Relaxed structures: Co2Pt4AuCu

The amount of Fe in Co2Pt4AuCu was varied, by putting it in place of one Co atom (site 2 of 2) in cells of 32 and 16 atoms. In each cell the atoms and the lattice relaxed.

Fe substituting for Co (site 2 of 2) in Co2Pt4AuCu (P4mm), 12.5% Fe, spin-polarized, relaxed in PBEsol:
{"group": "I4mm", "cell": {"a": 5.446, "c": 29.86}, "sites": [["Au", "2a", 0, 0, 0.2503], ["Au", "2a", 0, 0, 0.7508], ["Au", "4b", 0, 0.5, 0.2504], ["Co", "2a", 0, 0, 0.4994], ["Co", "2a", 0, 0, 0.6207], ["Co", "2a", 0, 0, 0], ["Co", "4b", 0, 0.5, 0.1205], ["Co", "4b", 0, 0.5, 0.4997], ["Cu", "2a", 0, 0, 0.381], ["Cu", "2a", 0, 0, 0.8808], ["Cu", "4b", 0, 0.5, 0.3809], ["Fe", "2a", 0, 0, 0.1206], ["Pt", "8c", 0.2493, 0.2493, 0.5599], ["Pt", "8c", 0.2495, 0.2495, 0.6781], ["Pt", "8c", 0.2498, 0.2498, 0.3216], ["Pt", "8c", 0.2499, 0.2499, 0.9418]]}

Fe substituting for Co (site 2 of 2) in Co2Pt4AuCu (P4mm), 25% Fe, spin-polarized, relaxed in PBEsol:
16
Lattice="-2.7196 2.7196 0 -2.7196 -2.7196 0 2.7196 0 14.9888" pbc="T T T"
Pt -1.36 -1.36 1.788
Pt -1.36 1.36 1.788
Co -2.72 0 3.61
Fe 0 0 3.618
Pt -1.36 -1.36 5.349
Pt -1.36 1.36 5.349
Au -2.72 0 7.513
Au 0 0 7.521
Pt -1.36 -1.36 9.643
Pt -1.36 1.36 9.643
Cu -2.72 0 11.418
Cu 0 0 11.417
Pt -1.36 -1.36 13.242
Pt -1.36 1.36 13.242
Co -2.72 0 14.973
Co 0 0 14.975
